Relaxed structures: P4/nmm Ta2Se(001) on P63/mmc Ru(0001)

5 cells of Ta2Se(001) on 9 of Ru(0001), with [110] along [1-100]; the film is strained by +2.1% and −1.8% in the plane and +0.2% along its normal. The learned potential PET-MAD placed the film on the substrate, for up to three pairs of terminations. DFT then relaxed up to 6 Å on each side of the interface, with the rest of the substrate held and the rest of the film rigid, and the same atoms of each slab alone.

The strained slab of P4/nmm Ta2Se(001) alone (20 Se and 40 Ta atoms), relaxed in r2SCAN+rVV10:
60
Lattice="0 4.6751 0 -12.1462 -2.3375 0 0 0 30.24" pbc="T T F"
Se -9.152 -1.704 6.523
Se -11.581 0.633 6.523
Se -6.723 0.633 6.523
Se -1.864 0.633 6.523
Se -4.293 2.971 6.523
Ta -11.581 -1.704 7.751
Ta -9.152 0.634 7.751
Ta -4.294 0.634 7.751
Ta -6.723 2.971 7.751
Ta -1.864 2.971 7.751
Ta -9.151 -1.705 9.362
Ta -11.581 0.633 9.362
Ta -6.722 0.633 9.362
Ta -1.864 0.633 9.362
Ta -4.293 2.97 9.362
Ta -11.581 -1.705 10.882
Ta -9.151 0.633 10.882
Ta -4.293 0.633 10.882
Ta -6.722 2.97 10.882
Ta -1.864 2.97 10.882
Ta -9.153 -1.703 12.508
Ta -11.582 0.634 12.508
Ta -6.723 0.634 12.508
Ta -1.865 0.634 12.508
Ta -4.294 2.972 12.508
Se -11.582 -1.706 13.724
Se -9.153 0.632 13.724
Se -4.294 0.631 13.724
Se -6.724 2.969 13.724
Se -1.865 2.969 13.724
Se -9.152 -1.705 16.518
Se -11.581 0.633 16.518
Se -6.723 0.633 16.518
Se -1.864 0.633 16.518
Se -4.293 2.97 16.518
Ta -11.58 -1.704 17.734
Ta -9.151 0.634 17.734
Ta -4.293 0.634 17.734
Ta -6.722 2.971 17.734
Ta -1.863 2.971 17.734
Ta -9.151 -1.704 19.36
Ta -11.58 0.633 19.36
Ta -6.722 0.633 19.36
Ta -1.863 0.633 19.36
Ta -4.292 2.971 19.36
Ta -11.579 -1.704 20.88
Ta -9.15 0.633 20.88
Ta -4.291 0.633 20.88
Ta -6.721 2.971 20.88
Ta -1.862 2.971 20.88
Ta -9.156 -1.705 22.481
Ta -11.585 0.632 22.481
Ta -6.727 0.632 22.481
Ta -1.868 0.632 22.481
Ta -4.297 2.97 22.481
Se -11.584 -1.703 23.691
Se -9.155 0.634 23.691
Se -4.297 0.634 23.691
Se -6.726 2.972 23.691
Se -1.867 2.972 23.691
